Relaxed structures from a DFT study of O in place of N at the 180° domain wall on (21-30) in wurtzite AlN

They can include metastable forms and reference structures, such as a clean host or a free molecule. Learned potentials proposed many of the starting structures, and made any amorphous part.

The defect with the wall at one place (Al162N161O, charge +1), relaxed in r2SCAN+rVV10:
324
Lattice="14.9181 0 0 0 8.2116 0 -0.0002 2.931 27.5021" pbc="T T T"
N 2.643 0.239 0.375
N 7.617 0.24 0.376
N 12.589 0.239 0.377
Al 4.558 0.251 0.38
Al 9.531 0.251 0.382
Al 14.504 0.251 0.381
N 0.157 1.983 0.716
Al 2.072 1.97 0.717
N 5.129 1.983 0.715
Al 7.045 1.971 0.717
N 10.103 1.983 0.717
Al 12.018 1.97 0.719
N 2.641 5.526 1.398
Al 4.561 5.528 1.404
N 7.614 5.526 1.399
Al 9.534 5.529 1.406
N 12.586 5.526 1.4
Al 14.506 5.528 1.405
N 0.171 7.278 1.713
Al 2.058 7.272 1.702
N 5.144 7.278 1.712
Al 7.031 7.272 1.703
N 10.117 7.278 1.714
Al 12.003 7.272 1.704
N 2.655 2.589 2.39
Al 4.546 2.587 2.383
N 7.628 2.589 2.391
Al 9.519 2.587 2.385
N 12.601 2.588 2.392
Al 14.491 2.587 2.385
N 0.17 4.34 2.732
Al 2.061 4.345 2.721
N 5.142 4.341 2.73
Al 7.034 4.345 2.722
N 10.115 4.341 2.732
Al 12.007 4.345 2.723
N 2.651 7.865 3.403
Al 4.549 7.867 3.404
N 7.625 7.865 3.404
Al 9.521 7.867 3.407
N 12.597 7.865 3.406
Al 14.494 7.867 3.406
N 0.166 1.414 3.745
Al 2.064 1.411 3.741
N 5.139 1.414 3.743
Al 7.037 1.412 3.742
N 10.112 1.414 3.746
Al 12.009 1.411 3.744
N 2.653 4.929 4.422
Al 4.55 4.93 4.42
N 7.626 4.929 4.423
Al 9.522 4.93 4.423
N 12.598 4.929 4.425
Al 14.495 4.929 4.422
N 0.167 6.689 4.761
Al 2.066 6.69 4.753
N 5.139 6.69 4.758
Al 7.039 6.69 4.753
N 10.112 6.69 4.761
Al 12.011 6.69 4.756
N 2.653 1.998 5.438
Al 4.552 1.998 5.432
N 7.626 1.998 5.438
Al 9.524 1.998 5.435
N 12.599 1.998 5.441
Al 14.496 1.998 5.434
N 0.167 3.757 5.78
Al 2.066 3.758 5.77
N 5.14 3.757 5.777
Al 7.038 3.758 5.772
N 10.113 3.758 5.781
Al 12.01 3.758 5.774
Al 4.552 7.277 6.447
N 2.653 7.276 6.454
N 7.626 7.276 6.454
Al 9.524 7.277 6.451
N 12.599 7.276 6.458
Al 14.497 7.276 6.45
N 0.168 0.823 6.795
Al 2.066 0.824 6.784
N 5.14 0.824 6.791
Al 7.038 0.824 6.786
N 10.113 0.825 6.795
Al 12.01 0.824 6.788
N 2.654 4.344 7.471
Al 4.553 4.344 7.463
N 7.626 4.344 7.472
Al 9.523 4.345 7.468
N 12.599 4.344 7.475
Al 14.496 4.343 7.464
N 0.168 6.102 7.816
Al 2.067 6.103 7.8
N 5.139 6.104 7.808
Al 7.038 6.104 7.802
N 10.113 6.104 7.814
Al 12.01 6.103 7.807
N 2.654 1.411 8.485
Al 4.553 1.411 8.477
N 7.626 1.411 8.486
Al 9.523 1.41 8.482
N 12.6 1.411 8.49
Al 14.496 1.409 8.479
N 0.169 3.169 8.827
Al 2.067 3.169 8.814
N 5.139 3.17 8.823
Al 7.038 3.17 8.818
N 10.111 3.17 8.83
Al 12.007 3.169 8.819
N 2.651 6.69 9.505
Al 4.553 6.691 9.494
N 7.624 6.69 9.505
Al 9.523 6.691 9.502
N 12.602 6.689 9.514
Al 14.498 6.691 9.497
N 0.168 8.451 9.847
Al 2.066 8.451 9.828
N 5.137 8.451 9.839
Al 7.036 8.45 9.831
N 10.113 8.452 9.845
Al 12.007 8.452 9.835
N 2.653 3.755 10.517
Al 4.553 3.757 10.506
N 7.622 3.754 10.52
Al 9.52 3.757 10.515
N 12.6 3.755 10.521
Al 14.492 3.753 10.502
Al 2.071 5.51 10.84
Al 7.032 5.513 10.846
Al 12.003 5.51 10.85
N 0.171 5.507 10.875
N 5.132 5.516 10.857
N 10.111 5.516 10.866
N 2.655 9.041 11.53
Al 4.55 9.034 11.528
N 7.626 9.04 11.533
Al 9.518 9.035 11.536
N 12.609 9.042 11.54
Al 14.496 9.036 11.531
N 0.179 2.591 11.876
Al 2.072 2.582 11.862
N 5.133 2.58 11.87
Al 7.027 2.581 11.87
N 10.117 2.581 11.88
Al 12.004 2.585 11.873
Al 4.554 6.114 12.546
N 7.616 6.102 12.55
Al 14.481 6.143 12.513
N 2.646 6.103 12.55
Al 9.502 6.11 12.555
N 12.623 6.095 12.565
N 0.163 7.847 12.872
Al 2.088 7.862 12.855
N 5.117 7.858 12.864
Al 7.042 7.855 12.853
N 10.103 7.85 12.863
Al 12.016 7.856 12.857
Al 4.568 3.186 13.542
N 7.599 3.185 13.547
Al 9.511 3.199 13.54
N 12.623 3.213 13.543
Al 14.508 3.161 13.529
N 2.621 3.184 13.553
O 0.182 4.928 13.873
Al 2.195 4.926 13.891
N 5.1 4.931 13.891
Al 7.033 4.918 13.879
N 10.091 4.928 13.884
Al 11.983 4.92 13.877
Al 0.264 8.472 14.643
N 2.17 8.452 14.636
Al 5.23 8.46 14.644
N 7.141 8.45 14.635
Al 10.199 8.467 14.64
N 12.123 8.463 14.631
Al 2.747 1.966 14.99
N 4.653 1.982 14.976
Al 7.711 1.969 14.982
N 9.629 1.987 14.971
Al 12.684 1.982 14.983
N 14.616 2.001 14.972
N 2.15 5.522 15.641
N 12.126 5.527 15.645
Al 0.269 5.547 15.712
Al 5.237 5.531 15.675
N 7.147 5.525 15.653
Al 10.192 5.53 15.668
Al 2.761 7.281 15.969
N 4.638 7.275 15.971
Al 7.732 7.273 15.965
N 9.62 7.281 15.968
Al 12.69 7.277 15.962
N 14.586 7.275 15.952
N 7.131 2.589 16.649
Al 10.21 2.587 16.648
N 12.106 2.592 16.646
Al 0.274 2.583 16.658
N 2.159 2.588 16.651
Al 5.243 2.587 16.651
Al 2.756 4.338 16.994
N 4.639 4.343 16.985
Al 7.728 4.345 16.987
N 9.62 4.342 16.987
Al 12.687 4.348 16.984
N 14.588 4.341 16.968
Al 0.263 7.869 17.674
N 2.157 7.861 17.656
Al 5.243 7.867 17.673
N 7.137 7.864 17.658
Al 10.211 7.868 17.671
N 12.111 7.865 17.656
Al 2.754 9.62 18.012
N 4.648 9.624 18
Al 7.725 9.623 18.009
N 9.623 9.626 18
Al 12.69 9.624 18.009
N 14.591 9.624 17.996
Al 0.262 4.93 18.691
N 2.157 4.93 18.672
Al 5.24 4.93 18.689
N 7.135 4.929 18.677
Al 10.21 4.93 18.688
N 12.109 4.93 18.675
Al 2.75 6.69 19.022
N 4.647 6.69 19.014
Al 7.724 6.69 19.02
N 9.623 6.691 19.014
Al 12.691 6.691 19.02
N 14.592 6.689 19.008
Al 0.262 10.207 19.702
N 2.159 10.208 19.693
Al 5.238 10.209 19.702
N 7.135 10.209 19.695
Al 10.208 10.21 19.702
N 12.107 10.209 19.694
Al 2.75 3.756 20.038
N 4.646 3.757 20.031
Al 7.723 3.757 20.038
N 9.621 3.758 20.033
Al 12.692 3.757 20.038
N 14.591 3.755 20.027
Al 0.262 7.276 20.715
N 2.16 7.276 20.707
Al 5.237 7.276 20.716
N 7.135 7.276 20.708
Al 10.208 7.277 20.716
N 12.107 7.276 20.708
N 4.647 9.035 21.049
N 9.621 9.036 21.05
N 14.592 9.034 21.047
Al 2.75 9.035 21.055
Al 7.723 9.035 21.055
Al 12.693 9.035 21.055
Al 0.262 4.342 21.731
N 2.16 4.343 21.722
Al 5.236 4.343 21.731
N 7.134 4.343 21.725
Al 10.209 4.343 21.733
N 12.107 4.343 21.724
Al 2.75 6.102 22.068
N 4.647 6.102 22.063
Al 7.723 6.102 22.069
N 9.621 6.102 22.064
Al 12.694 6.102 22.069
N 14.593 6.101 22.061
Al 0.262 9.621 22.749
N 2.161 9.621 22.743
Al 5.236 9.621 22.75
N 7.135 9.622 22.744
N 12.107 9.622 22.744
Al 10.208 9.622 22.75
Al 2.751 3.17 23.081
N 4.647 3.171 23.079
Al 7.724 3.17 23.082
N 9.621 3.171 23.081
Al 12.696 3.17 23.082
N 14.593 3.17 23.078
Al 0.264 6.688 23.76
N 2.162 6.686 23.756
Al 5.237 6.689 23.76
N 7.135 6.686 23.758
Al 10.21 6.689 23.761
N 12.108 6.686 23.758
Al 2.752 8.444 24.097
N 4.649 8.446 24.099
Al 7.725 8.444 24.098
N 9.622 8.447 24.1
Al 12.697 8.444 24.098
N 14.594 8.446 24.098
Al 0.266 3.754 24.78
N 2.158 3.759 24.77
Al 5.239 3.755 24.78
N 7.131 3.759 24.772
Al 10.212 3.755 24.782
N 12.104 3.759 24.772
Al 2.755 5.513 25.118
N 4.645 5.511 25.111
Al 7.728 5.513 25.119
N 9.618 5.511 25.112
Al 12.7 5.513 25.119
N 14.591 5.511 25.111
Al 0.27 9.04 25.8
N 2.156 9.033 25.789
Al 5.243 9.04 25.8
N 7.13 9.034 25.79
Al 10.215 9.04 25.801
N 12.102 9.033 25.791
Al 2.739 10.783 26.097
N 4.66 10.786 26.103
Al 7.713 10.783 26.098
N 9.633 10.786 26.105
Al 12.685 10.783 26.099
N 14.605 10.786 26.104
Al 0.255 6.129 26.785
N 2.171 6.117 26.786
Al 5.229 6.13 26.785
N 7.144 6.117 26.787
Al 10.201 6.129 26.786
N 12.117 6.117 26.787
Al 2.742 7.848 27.122
Al 7.715 7.849 27.122
Al 12.687 7.849 27.123
N 4.657 7.86 27.126
N 9.63 7.86 27.128
N 14.602 7.86 27.127

The defect with the wall at one place (Al162N161O, charge +1), relaxed in r2SCAN+rVV10:
324
Lattice="14.9181 0 0 0 8.2116 0 -0.0002 2.931 27.5021" pbc="T T T"
N 2.643 0.239 0.375
N 7.617 0.24 0.375
N 12.589 0.239 0.376
Al 4.558 0.251 0.38
Al 9.531 0.251 0.381
Al 14.504 0.251 0.381
N 0.157 1.983 0.716
Al 2.072 1.97 0.717
N 5.129 1.983 0.715
Al 7.045 1.971 0.717
N 10.103 1.983 0.717
Al 12.018 1.97 0.719
N 2.64 5.526 1.398
Al 4.561 5.528 1.404
N 7.614 5.526 1.399
Al 9.534 5.529 1.406
N 12.586 5.526 1.4
Al 14.506 5.528 1.405
N 0.171 7.278 1.713
Al 2.058 7.272 1.702
N 5.144 7.278 1.711
Al 7.031 7.272 1.702
N 10.117 7.278 1.714
Al 12.003 7.272 1.704
N 2.655 2.589 2.39
Al 4.546 2.587 2.383
N 7.628 2.589 2.391
Al 9.519 2.587 2.385
N 12.601 2.588 2.392
Al 14.491 2.587 2.385
N 0.169 4.341 2.732
Al 2.061 4.345 2.722
N 5.142 4.341 2.73
Al 7.034 4.345 2.722
N 10.115 4.341 2.732
Al 12.007 4.345 2.724
N 2.651 7.865 3.403
Al 4.548 7.867 3.404
N 7.624 7.865 3.403
Al 9.521 7.868 3.406
N 12.597 7.865 3.406
Al 14.493 7.867 3.406
N 0.166 1.414 3.746
Al 2.064 1.411 3.741
N 5.138 1.414 3.744
Al 7.036 1.412 3.742
N 10.111 1.414 3.746
Al 12.009 1.412 3.744
N 2.652 4.929 4.423
Al 4.55 4.93 4.42
N 7.625 4.929 4.423
Al 9.522 4.93 4.423
N 12.598 4.929 4.425
Al 14.494 4.929 4.422
N 0.166 6.69 4.761
Al 2.065 6.69 4.752
N 5.139 6.69 4.757
Al 7.038 6.691 4.753
N 10.112 6.69 4.761
Al 12.011 6.69 4.756
N 2.653 1.998 5.439
Al 4.551 1.998 5.432
N 7.626 1.998 5.439
Al 9.523 1.999 5.435
N 12.599 1.998 5.442
Al 14.496 1.998 5.435
N 0.167 3.757 5.781
Al 2.065 3.758 5.771
N 5.139 3.757 5.777
Al 7.038 3.758 5.772
N 10.112 3.758 5.781
Al 12.009 3.758 5.774
Al 4.551 7.277 6.446
Al 14.496 7.276 6.45
N 2.653 7.277 6.453
N 7.626 7.277 6.453
Al 9.524 7.277 6.45
N 12.599 7.276 6.458
N 0.167 0.824 6.796
Al 2.065 0.824 6.785
N 5.139 0.824 6.792
Al 7.037 0.825 6.786
N 10.112 0.825 6.796
Al 12.009 0.824 6.79
N 2.653 4.344 7.471
Al 4.552 4.344 7.463
N 7.625 4.344 7.472
Al 9.523 4.345 7.468
N 12.599 4.344 7.476
Al 14.495 4.343 7.465
N 0.168 6.102 7.815
Al 2.066 6.103 7.799
N 5.138 6.104 7.806
Al 7.037 6.104 7.8
N 10.113 6.104 7.813
Al 12.009 6.104 7.806
N 2.652 1.411 8.486
Al 4.552 1.411 8.477
N 7.625 1.411 8.487
Al 9.522 1.412 8.482
N 12.599 1.411 8.492
Al 14.495 1.411 8.48
N 0.168 3.17 8.83
Al 2.067 3.17 8.815
N 5.138 3.171 8.824
Al 7.037 3.171 8.818
N 10.111 3.172 8.831
Al 12.006 3.17 8.82
N 2.651 6.691 9.502
Al 4.552 6.691 9.49
N 7.624 6.69 9.501
Al 9.522 6.691 9.498
N 12.602 6.689 9.512
Al 14.497 6.691 9.495
N 0.168 8.45 9.849
N 5.136 8.45 9.839
Al 7.036 8.45 9.834
Al 2.067 8.45 9.831
N 10.113 8.45 9.845
Al 12.008 8.451 9.838
N 2.652 3.758 10.518
Al 4.554 3.757 10.51
N 7.622 3.758 10.521
Al 9.52 3.758 10.518
N 12.599 3.758 10.525
Al 14.492 3.755 10.508
Al 2.072 5.515 10.839
Al 7.031 5.518 10.845
N 0.171 5.511 10.874
N 5.132 5.519 10.853
N 10.112 5.52 10.864
Al 12.004 5.516 10.85
N 2.648 9.035 11.534
Al 4.551 9.036 11.524
N 7.621 9.034 11.534
Al 9.519 9.036 11.53
N 12.603 9.036 11.543
Al 14.496 9.039 11.528
N 0.171 2.596 11.885
Al 2.072 2.581 11.857
N 5.13 2.583 11.873
Al 7.03 2.58 11.863
N 10.11 2.584 11.881
Al 12.002 2.583 11.866
N 2.644 6.109 12.547
Al 4.557 6.109 12.54
N 7.614 6.107 12.546
Al 14.486 6.137 12.514
Al 9.503 6.105 12.55
N 12.622 6.099 12.565
N 0.175 7.851 12.899
Al 2.069 7.87 12.89
N 5.134 7.861 12.886
Al 7.028 7.864 12.889
N 10.115 7.856 12.888
Al 12.001 7.865 12.895
Al 14.482 3.136 13.561
N 2.647 3.171 13.565
Al 4.555 3.165 13.569
N 7.614 3.171 13.564
Al 9.499 3.176 13.572
N 12.623 3.193 13.569
O 0.177 4.922 13.87
Al 2.205 4.926 13.883
N 5.096 4.925 13.885
Al 7.036 4.921 13.87
N 10.085 4.923 13.878
Al 11.981 4.922 13.869
N 2.64 8.463 14.562
Al 4.562 8.473 14.561
N 7.611 8.465 14.56
Al 9.526 8.48 14.557
N 12.596 8.478 14.559
Al 14.502 8.489 14.561
N 0.167 2.016 14.896
Al 2.086 1.982 14.906
N 5.121 1.995 14.904
Al 7.04 1.984 14.899
N 10.104 2.001 14.895
Al 12.011 1.993 14.899
N 2.149 5.513 15.634
N 7.143 5.518 15.646
N 12.122 5.521 15.639
Al 0.273 5.546 15.701
Al 5.238 5.532 15.667
Al 10.193 5.533 15.661
Al 2.746 7.257 15.999
N 4.65 7.257 15.992
Al 7.717 7.251 15.996
N 9.634 7.266 15.988
Al 12.676 7.255 15.991
N 14.604 7.258 15.973
Al 0.257 2.592 16.691
N 2.173 2.591 16.674
Al 5.228 2.595 16.688
N 7.146 2.593 16.672
Al 10.196 2.596 16.684
N 12.121 2.595 16.67
Al 2.76 4.331 16.991
N 4.638 4.347 16.984
Al 7.731 4.339 16.982
N 9.618 4.347 16.985
Al 12.691 4.341 16.979
N 14.587 4.345 16.965
Al 0.265 7.867 17.668
N 2.154 7.863 17.66
Al 5.244 7.865 17.668
N 7.132 7.867 17.662
Al 10.213 7.867 17.665
N 12.107 7.868 17.659
Al 2.756 9.62 18.008
N 4.644 9.618 18.004
Al 7.726 9.624 18.003
N 9.619 9.62 18.003
Al 12.693 9.626 18.003
N 14.588 9.618 17.998
Al 0.263 4.934 18.689
N 2.158 4.932 18.669
Al 5.241 4.935 18.689
N 7.136 4.932 18.674
Al 10.211 4.935 18.688
N 12.111 4.933 18.671
Al 2.752 6.689 19.026
N 4.647 6.692 19.016
Al 7.725 6.69 19.024
N 9.624 6.693 19.016
Al 12.693 6.691 19.023
N 14.592 6.691 19.01
Al 0.264 10.205 19.704
N 2.16 10.206 19.693
Al 5.239 10.207 19.705
N 7.135 10.207 19.694
Al 10.21 10.208 19.704
N 12.108 10.207 19.693
Al 2.749 3.755 20.034
N 4.647 3.756 20.028
Al 7.723 3.757 20.034
N 9.623 3.757 20.029
Al 12.692 3.756 20.034
N 14.592 3.755 20.023
Al 0.262 7.276 20.716
N 2.16 7.276 20.708
Al 5.238 7.276 20.717
N 7.135 7.277 20.71
Al 10.209 7.277 20.717
N 12.107 7.276 20.709
N 14.592 9.034 21.048
Al 2.75 9.035 21.056
N 4.647 9.035 21.05
Al 7.723 9.036 21.055
N 9.621 9.036 21.051
Al 12.694 9.036 21.055
Al 0.263 4.342 21.729
N 2.16 4.342 21.72
Al 5.237 4.342 21.73
N 7.134 4.343 21.723
Al 10.209 4.343 21.731
N 12.108 4.343 21.722
Al 2.75 6.101 22.069
N 4.647 6.101 22.063
Al 7.723 6.102 22.069
N 9.621 6.102 22.064
Al 12.695 6.102 22.069
N 14.593 6.101 22.061
Al 0.263 9.621 22.75
N 2.161 9.621 22.743
N 7.135 9.622 22.744
N 12.108 9.622 22.744
Al 5.236 9.621 22.751
Al 10.208 9.622 22.751
Al 2.751 3.17 23.08
N 4.648 3.171 23.078
Al 7.724 3.171 23.081
N 9.621 3.171 23.08
Al 12.696 3.17 23.081
N 14.594 3.17 23.077
Al 0.264 6.688 23.76
N 2.162 6.686 23.757
Al 5.237 6.688 23.761
N 7.135 6.686 23.758
Al 10.21 6.689 23.761
N 12.108 6.686 23.758
Al 2.753 8.444 24.098
N 4.649 8.446 24.099
Al 7.726 8.444 24.098
N 9.622 8.446 24.1
Al 12.698 8.444 24.098
N 14.595 8.446 24.099
Al 0.266 3.755 24.78
N 2.158 3.759 24.77
Al 5.24 3.755 24.78
N 7.131 3.759 24.771
Al 10.212 3.755 24.781
N 12.104 3.759 24.771
Al 2.755 5.513 25.118
N 4.645 5.511 25.111
Al 7.728 5.513 25.119
N 9.619 5.511 25.112
Al 12.7 5.513 25.119
N 14.591 5.511 25.111
Al 0.27 9.039 25.8
N 2.156 9.033 25.79
Al 5.243 9.04 25.8
N 7.13 9.033 25.791
Al 10.216 9.04 25.801
N 12.102 9.033 25.791
Al 2.74 10.783 26.097
N 4.66 10.786 26.103
Al 7.713 10.783 26.098
N 9.633 10.786 26.104
Al 12.685 10.783 26.098
N 14.605 10.786 26.103
Al 0.255 6.129 26.785
N 2.171 6.117 26.786
Al 5.229 6.13 26.785
N 7.144 6.117 26.787
Al 10.201 6.129 26.786
N 12.117 6.116 26.787
Al 2.742 7.848 27.122
Al 7.715 7.849 27.122
Al 12.687 7.849 27.123
N 4.656 7.86 27.127
N 9.63 7.86 27.128
N 14.602 7.86 27.127

The defect with the wall at one place (Al162N161O, charge +1), relaxed in r2SCAN+rVV10:
324
Lattice="14.9181 0 0 0 8.2116 0 -0.0002 2.931 27.5021" pbc="T T T"
N 2.644 0.239 0.376
N 7.617 0.239 0.376
N 12.589 0.239 0.376
Al 4.559 0.251 0.381
Al 9.532 0.251 0.381
Al 14.504 0.251 0.381
N 0.157 1.983 0.716
Al 2.072 1.97 0.718
N 5.13 1.983 0.716
Al 7.046 1.97 0.718
N 10.103 1.983 0.717
Al 12.018 1.97 0.718
N 2.641 5.526 1.398
Al 4.561 5.529 1.405
N 7.614 5.526 1.398
Al 9.534 5.528 1.406
N 12.586 5.526 1.399
Al 14.506 5.528 1.405
N 0.171 7.278 1.713
Al 2.058 7.272 1.702
N 5.144 7.278 1.712
Al 7.031 7.272 1.702
N 10.117 7.278 1.714
Al 12.003 7.272 1.703
N 2.655 2.589 2.391
Al 4.546 2.587 2.384
N 7.628 2.589 2.391
Al 9.518 2.587 2.385
N 12.6 2.588 2.392
Al 14.491 2.587 2.385
N 0.169 4.341 2.732
Al 2.061 4.345 2.721
N 5.142 4.341 2.73
Al 7.034 4.345 2.722
N 10.115 4.341 2.732
Al 12.006 4.345 2.723
N 2.651 7.865 3.403
Al 4.548 7.868 3.404
N 7.624 7.865 3.404
Al 9.52 7.868 3.406
N 12.596 7.865 3.405
Al 14.493 7.867 3.406
N 0.165 1.414 3.746
Al 2.063 1.411 3.741
N 5.138 1.414 3.744
Al 7.036 1.412 3.742
N 10.11 1.414 3.746
Al 12.008 1.411 3.743
N 2.651 4.93 4.422
Al 4.548 4.93 4.42
N 7.624 4.93 4.423
Al 9.521 4.93 4.422
N 12.597 4.929 4.424
Al 14.493 4.93 4.421
N 0.165 6.69 4.761
Al 2.064 6.69 4.752
N 5.138 6.69 4.758
Al 7.037 6.691 4.753
N 10.11 6.691 4.761
Al 12.009 6.69 4.755
N 2.651 1.999 5.439
Al 4.55 1.999 5.432
N 7.624 1.999 5.439
Al 9.522 1.999 5.435
N 12.597 1.998 5.441
Al 14.494 1.998 5.434
N 0.165 3.757 5.779
Al 2.064 3.758 5.77
N 5.138 3.758 5.777
Al 7.036 3.758 5.771
N 10.111 3.758 5.78
Al 12.008 3.758 5.773
Al 4.55 7.277 6.446
Al 14.494 7.277 6.449
N 2.651 7.277 6.453
N 7.624 7.277 6.454
Al 9.521 7.277 6.45
N 12.597 7.276 6.457
N 0.165 0.824 6.796
Al 2.063 0.824 6.785
N 5.137 0.825 6.792
Al 7.035 0.825 6.787
N 10.11 0.825 6.796
Al 12.007 0.824 6.789
N 2.651 4.345 7.47
Al 4.55 4.345 7.463
N 7.623 4.345 7.471
Al 9.52 4.345 7.467
N 12.597 4.345 7.474
Al 14.493 4.344 7.464
N 0.165 6.103 7.814
Al 2.064 6.104 7.799
N 5.136 6.104 7.808
Al 7.035 6.104 7.802
N 10.11 6.105 7.813
Al 12.006 6.104 7.805
N 2.65 1.411 8.486
Al 4.549 1.412 8.478
N 7.622 1.411 8.488
Al 9.519 1.411 8.482
N 12.597 1.411 8.491
Al 14.493 1.411 8.479
N 0.165 3.171 8.828
Al 2.064 3.17 8.812
N 5.135 3.171 8.823
Al 7.034 3.171 8.817
N 10.108 3.172 8.829
Al 12.003 3.17 8.817
N 2.648 6.691 9.503
Al 4.549 6.692 9.492
N 7.62 6.691 9.504
Al 9.518 6.692 9.499
N 12.598 6.69 9.511
Al 14.493 6.693 9.492
N 0.164 8.451 9.849
Al 2.064 8.451 9.831
N 5.133 8.451 9.841
Al 7.032 8.45 9.835
N 10.109 8.451 9.846
Al 12.004 8.452 9.838
N 2.649 3.758 10.515
Al 4.55 3.757 10.508
N 7.618 3.758 10.518
Al 9.515 3.758 10.514
N 12.596 3.758 10.52
Al 14.487 3.756 10.504
Al 2.069 5.515 10.841
Al 12 5.514 10.85
N 0.167 5.511 10.872
N 5.127 5.518 10.856
Al 7.029 5.518 10.85
N 10.108 5.518 10.862
N 2.645 9.037 11.536
Al 4.55 9.037 11.528
N 7.617 9.037 11.537
Al 9.516 9.036 11.534
N 12.6 9.04 11.543
Al 14.494 9.04 11.529
N 0.168 2.601 11.881
Al 2.069 2.585 11.855
N 5.127 2.587 11.871
Al 7.027 2.586 11.865
N 10.108 2.587 11.877
Al 11.998 2.589 11.863
Al 4.551 6.108 12.54
Al 9.506 6.105 12.546
Al 14.476 6.149 12.499
N 2.63 6.1 12.551
N 7.61 6.101 12.551
N 12.611 6.095 12.561
N 0.167 7.858 12.901
Al 2.068 7.869 12.885
N 5.125 7.863 12.889
Al 7.026 7.862 12.883
N 10.107 7.859 12.891
Al 11.998 7.865 12.887
Al 14.477 3.12 13.557
N 2.636 3.179 13.561
Al 4.55 3.165 13.565
N 7.614 3.176 13.563
Al 9.504 3.169 13.568
N 12.617 3.193 13.566
O 0.183 4.931 13.903
Al 2.143 4.93 13.904
N 5.117 4.928 13.902
Al 7.018 4.929 13.907
N 10.105 4.927 13.903
Al 11.98 4.932 13.907
N 7.621 8.448 14.58
N 2.656 8.451 14.578
Al 4.546 8.456 14.59
Al 9.509 8.455 14.589
N 12.607 8.457 14.578
Al 14.487 8.467 14.594
N 0.163 2.008 14.893
Al 2.09 1.987 14.898
N 5.114 1.992 14.897
Al 7.04 1.987 14.889
N 10.099 1.991 14.889
Al 12.011 1.991 14.889
N 2.615 5.523 15.577
Al 4.561 5.543 15.585
N 7.602 5.531 15.576
Al 9.513 5.547 15.575
N 12.621 5.536 15.555
Al 14.503 5.57 15.626
N 0.173 7.279 15.899
Al 2.09 7.274 15.919
N 5.116 7.275 15.92
Al 7.037 7.264 15.915
N 10.107 7.271 15.909
Al 12.014 7.269 15.908
Al 0.266 2.593 16.686
N 2.174 2.581 16.67
Al 5.229 2.597 16.68
N 7.142 2.585 16.666
Al 10.198 2.598 16.674
N 12.119 2.587 16.66
Al 2.745 4.309 17.025
N 4.652 4.331 17.007
Al 7.713 4.315 17.014
N 9.632 4.332 17
Al 12.686 4.312 17.008
N 14.616 4.33 16.992
Al 0.262 7.875 17.706
N 2.177 7.87 17.689
Al 5.229 7.875 17.707
N 7.147 7.87 17.686
Al 10.2 7.872 17.698
N 12.125 7.869 17.68
Al 2.764 9.615 18.008
N 4.646 9.624 18.005
Al 7.731 9.616 17.999
N 9.619 9.622 17.998
Al 12.701 9.616 17.997
N 14.591 9.621 17.997
Al 0.275 4.933 18.687
N 2.161 4.934 18.682
Al 5.245 4.933 18.685
N 7.134 4.934 18.68
Al 10.215 4.933 18.678
N 12.11 4.934 18.67
Al 2.758 6.69 19.025
N 4.647 6.686 19.022
Al 7.729 6.691 19.019
N 9.621 6.686 19.017
Al 12.699 6.691 19.017
N 14.593 6.685 19.013
Al 0.268 10.21 19.706
N 2.164 10.209 19.693
Al 5.245 10.213 19.707
N 7.14 10.21 19.692
Al 10.213 10.211 19.702
N 12.111 10.209 19.688
Al 2.755 3.755 20.044
N 4.651 3.759 20.033
Al 7.728 3.756 20.039
N 9.626 3.759 20.029
Al 12.696 3.756 20.036
N 14.595 3.758 20.026
Al 0.267 7.274 20.72
N 2.163 7.274 20.711
Al 5.242 7.275 20.722
N 7.139 7.274 20.71
Al 10.213 7.274 20.718
N 12.111 7.273 20.707
N 4.651 9.035 21.049
N 9.625 9.035 21.047
N 14.595 9.034 21.046
Al 2.753 9.034 21.055
Al 7.726 9.035 21.052
Al 12.696 9.035 21.051
Al 0.265 4.342 21.731
N 2.163 4.343 21.726
Al 5.24 4.343 21.733
N 7.138 4.343 21.725
Al 10.211 4.342 21.73
N 12.11 4.343 21.722
Al 2.753 6.102 22.071
N 4.65 6.101 22.066
Al 7.726 6.102 22.07
N 9.624 6.101 22.064
Al 12.697 6.102 22.069
N 14.595 6.101 22.063
Al 0.265 9.62 22.749
N 2.164 9.621 22.744
N 7.138 9.621 22.743
Al 10.211 9.621 22.749
N 12.11 9.621 22.741
Al 5.239 9.621 22.751
Al 2.754 3.17 23.083
N 4.65 3.17 23.081
Al 7.727 3.17 23.082
N 9.624 3.17 23.079
Al 12.698 3.169 23.08
N 14.595 3.17 23.078
Al 0.266 6.688 23.762
N 2.164 6.686 23.759
Al 5.24 6.688 23.763
N 7.137 6.686 23.759
Al 10.212 6.688 23.762
N 12.11 6.685 23.758
Al 2.754 8.444 24.098
N 4.651 8.446 24.099
Al 7.728 8.444 24.098
N 9.624 8.446 24.099
Al 12.699 8.444 24.097
N 14.596 8.446 24.098
Al 0.268 3.754 24.78
N 2.16 3.759 24.772
Al 5.242 3.754 24.782
N 7.133 3.759 24.772
Al 10.214 3.754 24.781
N 12.106 3.759 24.77
Al 2.756 5.512 25.119
N 4.647 5.511 25.113
Al 7.73 5.512 25.119
N 9.62 5.511 25.112
Al 12.702 5.512 25.119
N 14.592 5.51 25.111
Al 0.271 9.039 25.8
N 2.158 9.033 25.79
Al 5.244 9.04 25.801
N 7.131 9.033 25.79
Al 10.217 9.04 25.8
N 12.104 9.033 25.79
Al 2.741 10.783 26.098
N 4.661 10.786 26.104
Al 7.714 10.783 26.098
N 9.634 10.786 26.105
Al 12.686 10.783 26.098
N 14.606 10.785 26.104
Al 0.256 6.129 26.785
N 2.171 6.116 26.787
Al 5.23 6.129 26.786
N 7.145 6.117 26.787
Al 10.202 6.129 26.786
N 12.118 6.116 26.787
Al 2.743 7.848 27.122
Al 7.716 7.848 27.122
Al 12.688 7.848 27.122
N 4.657 7.86 27.127
N 9.631 7.86 27.128
N 14.603 7.86 27.127
